Relaxed structures from a DFT study of the etch step (*O)3SiBr + H2O(g) → (*O)2SiBr(OH) + *OH (H2O breaking the Si-O back bond) on α-cristobalite SiO2(101) with 4.9 single silanols per nm²

They can include metastable forms, forms that only their symmetry keeps from distorting, and reference structures, such as a clean host or a free molecule. Many lattices were held, and may come from another functional. Learned potentials proposed many of the starting structures, and made any amorphous part.

A slab (1 Br, 17 H, 64 O and 32 Si atoms), relaxed in r2SCAN+rVV10 with the first 40 atoms held:
114
Lattice="12.8567 0 0 -2.0524 12.6918 0 0 0 22.5" pbc="T T F"
H 7.08 2.814 6
H 3.353 5.987 6
H -0.375 9.16 6
H 8.755 12.333 6
H 1.73 0.184 6.474
H 10.859 3.357 6.474
H 7.132 6.53 6.474
H 3.405 9.703 6.474
O 5.86 1.102 7.332
O 2.133 4.275 7.332
O 11.262 7.448 7.332
O 7.535 10.621 7.332
Si 6.589 2.542 7.355
Si 2.862 5.715 7.355
Si -0.866 8.888 7.355
Si 8.264 12.061 7.355
Si 2.254 0.295 7.843
O 9.267 0.518 7.774
Si 11.383 3.467 7.843
O 5.539 3.691 7.774
Si 7.656 6.64 7.843
O 1.812 6.864 7.774
Si 3.929 9.813 7.843
O 10.941 10.037 7.774
O 0 2.816 7.898
O 9.129 5.989 7.898
O 5.402 9.162 7.898
O 1.675 12.335 7.898
Si 5.232 0.017 8.345
O 2.383 1.84 8.29
Si 1.505 3.19 8.345
O 11.512 5.013 8.29
Si 10.634 6.363 8.345
O 7.785 8.186 8.29
Si 6.907 9.536 8.345
O 4.058 11.358 8.29
O 7.806 2.577 8.414
O 4.078 5.75 8.414
O 0.351 8.923 8.414
O 9.481 12.096 8.414
Si 9.11 1.723 8.846
Si 1.646 8.063 8.849
O 10.41 2.68 8.864
Si 5.378 4.892 8.855
O 6.68 5.85 8.865
O 2.953 9.016 8.869
Si 10.778 11.237 8.853
O -0.773 12.19 8.866
O 5.261 0.628 9.84
O 1.548 3.841 9.819
O 10.678 7.021 9.814
O 6.896 10.157 9.839
O 8.947 1.154 10.348
O 1.418 7.455 10.328
O 10.551 10.671 10.347
O 5.199 4.32 10.357
O 0.153 2.136 11.227
O 9.19 5.373 11.196
Si 4.615 0.404 11.3
Si 0.897 3.573 11.265
Si 10.001 6.774 11.25
Si 6.285 9.95 11.317
O 1.761 11.696 11.324
O 5.468 8.553 11.362
O 3.614 1.632 11.62
O -0.15 4.756 11.603
O 8.995 7.985 11.59
O 5.301 11.185 11.678
Si 9.464 1.411 11.862
Si 5.69 4.533 11.889
Si 1.921 7.657 11.85
Si 11.089 10.846 11.867
O 3.388 7.01 12.04
O -0.302 10.195 12.005
O 10.92 0.774 12.117
O 7.167 3.925 12.123
O 9.587 2.981 12.212
O 2.072 9.218 12.216
Si 8.709 4.331 12.345
O 5.798 6.102 12.265
O -1.625 12.407 12.268
O 5.791 0.449 12.419
Si 12.477 1.108 12.371
O 2.058 3.62 12.391
O 11.157 6.754 12.382
Si 4.9 7.438 12.393
O 7.475 9.967 12.407
Si 1.222 10.588 12.384
Si -0.385 5.885 12.742
O 8.396 0.683 12.829
Si 3.376 2.757 12.761
O 0.888 6.885 12.837
Si 8.784 9.085 12.766
Si 5.101 12.353 12.781
O 4.65 3.749 12.851
O 10.06 10.075 12.85
O -0.153 1.807 13.827
O 8.935 5.025 13.805
O 4.91 8.014 13.92
O 1.398 11.176 13.876
H 0.748 1.75 14.179
O 3.011 2.052 14.183
H 9.837 4.977 14.154
O -0.73 5.167 14.165
O 8.468 8.344 14.175
H -0.392 4.273 14.299
H 8.714 7.414 14.255
H 5.756 8.301 14.286
H 3.482 1.247 14.427
H 1.795 10.532 14.509
Br 4.916 11.502 14.794
H 3.337 8.832 14.859
O 2.543 9.151 15.319
H 1.983 8.375 15.42

A slab (1 Br, 17 H, 64 O and 32 Si atoms), relaxed in r2SCAN+rVV10 with the first 40 atoms held:
114
Lattice="12.8567 0 0 -2.0524 12.6918 0 0 0 22.5" pbc="T T F"
H 7.08 2.814 6
H 3.353 5.987 6
H -0.375 9.16 6
H 8.755 12.333 6
H 1.73 0.184 6.474
H 10.859 3.357 6.474
H 7.132 6.53 6.474
H 3.405 9.703 6.474
O 5.86 1.102 7.332
O 2.133 4.275 7.332
O 11.262 7.448 7.332
O 7.535 10.621 7.332
Si 6.589 2.542 7.355
Si 2.862 5.715 7.355
Si -0.866 8.888 7.355
Si 8.264 12.061 7.355
Si 2.254 0.295 7.843
O 9.267 0.518 7.774
Si 11.383 3.467 7.843
O 5.539 3.691 7.774
Si 7.656 6.64 7.843
O 1.812 6.864 7.774
Si 3.929 9.813 7.843
O 10.941 10.037 7.774
O 0 2.816 7.898
O 9.129 5.989 7.898
O 5.402 9.162 7.898
O 1.675 12.335 7.898
Si 5.232 0.017 8.345
O 2.383 1.84 8.29
Si 1.505 3.19 8.345
O 11.512 5.013 8.29
Si 10.634 6.363 8.345
O 7.785 8.186 8.29
Si 6.907 9.536 8.345
O 4.058 11.358 8.29
O 7.806 2.577 8.414
O 4.078 5.75 8.414
O 0.351 8.923 8.414
O 9.481 12.096 8.414
Si 9.104 1.717 8.859
O 10.406 2.674 8.863
Si 5.38 4.893 8.851
O 6.681 5.848 8.863
Si 1.648 8.063 8.852
O 2.953 9.028 8.877
Si 10.782 11.238 8.853
O -0.77 12.192 8.866
O 5.236 0.647 9.834
O 1.524 3.831 9.823
O 10.654 7.012 9.822
O 6.919 10.175 9.822
O 5.195 4.313 10.345
O 1.448 7.474 10.34
O 10.602 10.661 10.35
O 8.91 1.142 10.358
O 0.013 2.19 11.222
O 9.153 5.407 11.25
O 5.616 8.328 11.176
Si 6.252 9.82 11.246
H 4.189 10.661 11.243
Si 4.591 0.486 11.303
Si 0.821 3.593 11.251
Si 9.978 6.801 11.269
O 1.932 11.677 11.4
O 3.451 1.604 11.569
O -0.183 4.818 11.563
O 8.988 8.032 11.595
O 5.056 10.866 11.619
Si 9.396 1.395 11.884
Si 5.678 4.467 11.884
Si 1.952 7.665 11.869
Si 11.09 10.898 11.879
O 10.845 0.738 12.147
O 7.156 3.855 12.099
O 3.432 7.048 12.051
O -0.28 10.305 12.101
O 9.577 2.975 12.185
O 2.085 9.233 12.236
O -1.661 12.469 12.233
O 5.793 6.005 12.347
O 5.742 0.751 12.397
Si 12.391 1.137 12.368
O 1.965 3.599 12.395
Si 8.686 4.311 12.357
O 11.146 6.803 12.392
Si 4.979 7.393 12.353
O 7.396 9.991 12.371
Si 1.265 10.614 12.446
Si 3.292 2.739 12.733
Si -0.395 5.922 12.733
Si 8.739 9.155 12.742
O 4.603 3.677 12.79
O 0.899 6.895 12.826
O 10.022 10.139 12.832
O 8.338 0.698 12.886
Si 6.872 0.464 13.507
H 4.847 10.962 13.658
O -0.225 1.819 13.829
O 8.885 4.953 13.839
O 5.108 8.167 13.773
O 1.403 11.166 13.959
O -0.741 5.186 14.142
H 0.657 1.701 14.208
O 2.981 2.08 14.183
H 9.781 4.896 14.2
H 5.988 8.229 14.168
O 8.381 8.45 14.163
O 4.6 11.713 14.219
H -0.339 4.325 14.308
H 2.297 11.241 14.319
H 8.825 7.626 14.389
H 3.728 1.772 14.71
Br 6.535 1.901 15.15

A slab (1 Br, 17 H, 64 O and 32 Si atoms), relaxed in r2SCAN+rVV10 with the first 40 atoms held:
114
Lattice="12.8567 0 0 -2.0524 12.6918 0 0 0 22.5" pbc="T T F"
H 7.08 2.814 6
H 3.353 5.987 6
H -0.375 9.16 6
H 8.755 12.333 6
H 1.73 0.184 6.474
H 10.859 3.357 6.474
H 7.132 6.53 6.474
H 3.405 9.703 6.474
O 5.86 1.102 7.332
O 2.133 4.275 7.332
O 11.262 7.448 7.332
O 7.535 10.621 7.332
Si 6.589 2.542 7.355
Si 2.862 5.715 7.355
Si -0.866 8.888 7.355
Si 8.264 12.061 7.355
Si 2.254 0.295 7.843
O 9.267 0.518 7.774
Si 11.383 3.467 7.843
O 5.539 3.691 7.774
Si 7.656 6.64 7.843
O 1.812 6.864 7.774
Si 3.929 9.813 7.843
O 10.941 10.037 7.774
O 0 2.816 7.898
O 9.129 5.989 7.898
O 5.402 9.162 7.898
O 1.675 12.335 7.898
Si 5.232 0.017 8.345
O 2.383 1.84 8.29
Si 1.505 3.19 8.345
O 11.512 5.013 8.29
Si 10.634 6.363 8.345
O 7.785 8.186 8.29
Si 6.907 9.536 8.345
O 4.058 11.358 8.29
O 7.806 2.577 8.414
O 4.078 5.75 8.414
O 0.351 8.923 8.414
O 9.481 12.096 8.414
Si 5.378 4.893 8.85
Si 1.646 8.063 8.849
Si 9.104 1.716 8.86
O 10.406 2.673 8.863
O 6.68 5.848 8.865
O 2.955 9.024 8.878
Si 10.784 11.24 8.852
O -0.769 12.195 8.864
O 5.247 0.655 9.83
O 1.538 3.838 9.817
O 10.638 7.005 9.827
O 6.925 10.151 9.834
O 5.175 4.314 10.342
O 1.421 7.474 10.333
O 8.91 1.138 10.358
O 10.628 10.67 10.352
O 0.019 2.186 11.187
Si 0.831 3.585 11.239
O 5.651 8.311 11.232
Si 4.624 0.464 11.303
O 9.161 5.415 11.297
Si 9.991 6.806 11.293
Si 6.301 9.801 11.278
H 4.246 10.675 11.251
O 2.022 11.632 11.388
O 3.451 1.541 11.589
O -0.17 4.805 11.56
O 9.015 8.045 11.635
O 5.105 10.847 11.658
Si 9.409 1.394 11.88
Si 5.67 4.43 11.878
Si 1.949 7.633 11.852
Si -1.718 10.921 11.872
O 3.425 6.985 11.982
O 10.861 0.733 12.126
O 7.152 3.822 12.052
O -0.226 10.333 12.084
O 9.583 2.973 12.177
O -1.621 12.493 12.224
Si 12.404 1.144 12.345
Si 4.959 7.351 12.337
O 2.111 9.191 12.253
O 5.776 0.753 12.389
O 1.976 3.567 12.383
Si 8.669 4.295 12.367
O 5.766 5.961 12.383
O 11.182 6.796 12.389
O 7.446 9.971 12.396
Si 1.322 10.595 12.44
Si 3.289 2.695 12.733
Si -0.38 5.897 12.741
O 4.608 3.623 12.784
O 0.923 6.864 12.834
Si 8.815 9.176 12.791
O 10.086 10.172 12.836
O 8.365 0.695 12.897
Si 6.896 0.468 13.511
H 4.893 10.976 13.647
O 5.108 8.165 13.742
O -0.225 1.853 13.798
O 8.755 4.879 13.874
O 1.485 11.159 13.947
O -0.7 5.15 14.146
H 0.653 1.738 14.188
O 2.961 2.059 14.19
H -0.43 4.227 14.234
H 9.631 5.073 14.232
O 4.613 11.712 14.214
O 8.697 8.538 14.269
H 2.391 11.272 14.269
H 4.657 7.833 14.523
H 7.918 8.01 14.461
H 3.69 1.696 14.706
Br 6.545 1.898 15.154

A slab (1 Br, 17 H, 64 O and 32 Si atoms), relaxed in r2SCAN+rVV10 with the first 40 atoms held:
114
Lattice="12.8567 0 0 -2.0524 12.6918 0 0 0 22.5" pbc="T T F"
H 7.08 2.814 6
H 3.353 5.987 6
H -0.375 9.16 6
H 8.755 12.333 6
H 1.73 0.184 6.474
H 10.859 3.357 6.474
H 7.132 6.53 6.474
H 3.405 9.703 6.474
O 5.86 1.102 7.332
O 2.133 4.275 7.332
O 11.262 7.448 7.332
O 7.535 10.621 7.332
Si 6.589 2.542 7.355
Si 2.862 5.715 7.355
Si -0.866 8.888 7.355
Si 8.264 12.061 7.355
Si 2.254 0.295 7.843
O 9.267 0.518 7.774
Si 11.383 3.467 7.843
O 5.539 3.691 7.774
Si 7.656 6.64 7.843
O 1.812 6.864 7.774
Si 3.929 9.813 7.843
O 10.941 10.037 7.774
O 0 2.816 7.898
O 9.129 5.989 7.898
O 5.402 9.162 7.898
O 1.675 12.335 7.898
Si 5.232 0.017 8.345
O 2.383 1.84 8.29
Si 1.505 3.19 8.345
O 11.512 5.013 8.29
Si 10.634 6.363 8.345
O 7.785 8.186 8.29
Si 6.907 9.536 8.345
O 4.058 11.358 8.29
O 7.806 2.577 8.414
O 4.078 5.75 8.414
O 0.351 8.923 8.414
O 9.481 12.096 8.414
Si 5.379 4.893 8.848
Si 10.778 11.241 8.846
Si 9.103 1.717 8.855
O 10.407 2.672 8.862
O 6.68 5.847 8.865
Si 1.647 8.066 8.856
O 2.957 9.023 8.878
O -0.767 12.187 8.866
O 5.291 0.626 9.841
O 1.557 3.809 9.834
O 10.648 7.007 9.825
O 6.921 10.149 9.834
O 8.899 1.131 10.345
O 5.176 4.308 10.338
O 10.546 10.688 10.341
O 1.433 7.512 10.359
O 0.064 2.112 11.18
O 5.679 8.286 11.231
Si 4.67 0.394 11.308
Si 0.871 3.512 11.261
O 9.18 5.385 11.268
Si 10.007 6.777 11.289
Si 6.31 9.785 11.281
H 4.243 10.637 11.298
O 2.027 11.575 11.362
O 3.494 1.478 11.565
O -0.136 4.721 11.605
O 9.026 8.002 11.655
O 5.111 10.819 11.679
Si -1.739 10.874 11.842
Si 9.423 1.381 11.857
Si 5.688 4.413 11.87
Si 1.942 7.639 11.891
O -0.248 10.262 11.899
O 7.173 3.807 12.028
O 3.432 7.02 12.01
O 10.869 0.689 12.066
O 9.62 2.958 12.156
Si 12.404 1.087 12.332
Si 8.693 4.272 12.345
Si 4.978 7.344 12.347
O -1.613 12.433 12.274
O 5.79 0.632 12.435
O 2.007 3.447 12.418
O 5.758 5.938 12.388
O 11.205 6.74 12.377
O 2.053 9.178 12.383
O 7.467 9.954 12.387
Si 1.253 10.583 12.406
Si 3.354 2.61 12.725
O 4.638 3.582 12.773
Si -0.365 5.84 12.755
O 0.937 6.806 12.842
Si 8.817 9.141 12.799
O 10.109 10.111 12.84
O 8.386 0.709 12.884
Si 6.949 0.413 13.541
O -0.287 1.823 13.783
O 5.169 8.151 13.751
H 4.969 10.925 13.757
O 8.772 4.859 13.85
O 1.299 11.19 13.901
H 1.099 12.122 14.048
O 3.168 1.865 14.167
H -0.49 4.174 14.236
O -0.696 5.115 14.169
H 9.64 5.075 14.212
H 0.532 1.65 14.262
O 8.671 8.516 14.28
O 4.823 11.698 14.319
H 4.628 7.915 14.509
H 7.831 8.101 14.497
H 3.948 1.887 14.741
Br 6.577 1.904 15.141

A slab (1 Br, 17 H, 64 O and 32 Si atoms), relaxed in r2SCAN+rVV10 with the first 40 atoms held:
114
Lattice="12.8567 0 0 -2.0524 12.6918 0 0 0 22.5" pbc="T T F"
H 7.08 2.814 6
H 3.353 5.987 6
H -0.375 9.16 6
H 8.755 12.333 6
H 1.73 0.184 6.474
H 10.859 3.357 6.474
H 7.132 6.53 6.474
H 3.405 9.703 6.474
O 5.86 1.102 7.332
O 2.133 4.275 7.332
O 11.262 7.448 7.332
O 7.535 10.621 7.332
Si 6.589 2.542 7.355
Si 2.862 5.715 7.355
Si -0.866 8.888 7.355
Si 8.264 12.061 7.355
Si 2.254 0.294 7.843
O 9.266 0.518 7.774
Si 11.383 3.467 7.843
O 5.539 3.691 7.774
Si 7.656 6.64 7.843
O 1.812 6.864 7.774
Si 3.929 9.813 7.843
O 10.942 10.037 7.774
O 0 2.816 7.898
O 9.129 5.989 7.898
O 5.402 9.162 7.898
O 1.675 12.335 7.898
Si 5.232 0.017 8.345
O 2.383 1.84 8.29
Si 1.505 3.19 8.345
O 11.512 5.013 8.29
Si 10.634 6.363 8.345
O 7.785 8.186 8.29
Si 6.907 9.536 8.345
O 4.058 11.358 8.29
O 7.806 2.577 8.414
O 4.078 5.75 8.414
O 0.351 8.923 8.414
O 9.48 12.096 8.414
Si 5.38 4.895 8.85
Si 9.103 1.717 8.856
O 10.407 2.669 8.869
O 6.68 5.852 8.863
Si 1.65 8.065 8.852
O 2.953 9.023 8.864
Si 10.782 11.237 8.855
O -0.773 12.195 8.865
O 5.257 0.633 9.844
O 1.511 3.84 9.82
O 10.642 7.027 9.816
O 6.971 10.183 9.815
O 5.204 4.319 10.346
O 1.455 7.476 10.341
O 8.883 1.119 10.355
O 10.603 10.663 10.353
H 5.289 11.928 10.893
O -0.033 2.253 11.239
Si 0.795 3.646 11.249
O 5.453 8.54 11.237
Si 6.229 9.955 11.226
Si 4.548 0.53 11.296
O 9.096 5.476 11.251
Si 9.943 6.856 11.256
O 5.134 11.141 11.43
O 1.748 11.797 11.395
O 3.5 1.747 11.517
O -0.193 4.89 11.542
O 8.967 8.104 11.565
Si 9.364 1.445 11.88
Si 5.655 4.57 11.883
Si 1.918 7.73 11.875
Si 11.054 10.934 11.889
O 9.528 3.031 12.108
O 3.385 7.112 12.136
O 10.807 0.794 12.171
O 7.117 3.947 12.17
O 5.78 6.137 12.234
O 2.035 9.304 12.19
O -0.337 10.334 12.182
O -1.701 12.515 12.195
O 5.698 0.736 12.41
Si 12.361 1.182 12.374
O 1.932 3.654 12.401
Si 8.662 4.373 12.362
O 11.102 6.851 12.388
Si 4.93 7.502 12.377
O 7.35 10.03 12.391
Si 1.219 10.675 12.449
Si 3.291 2.834 12.715
Si -0.428 5.984 12.718
Si 8.699 9.199 12.736
O 4.558 3.832 12.809
O 0.847 6.973 12.828
O 9.964 10.202 12.839
O 8.29 0.775 12.884
Si 6.836 0.494 13.52
O -0.245 1.833 13.845
O 8.935 4.967 13.849
O 5.125 8.186 13.835
H 4.933 10.974 13.757
O 1.428 11.198 13.966
O 2.999 2.121 14.144
H 9.858 4.956 14.145
O -0.791 5.235 14.119
O 8.345 8.469 14.145
H 0.644 1.728 14.209
H 6.027 8.228 14.184
O 4.622 11.744 14.248
H -0.333 4.414 14.329
H 2.333 11.23 14.303
H 8.847 7.689 14.405
H 3.754 1.813 14.658
Br 6.47 1.932 15.151
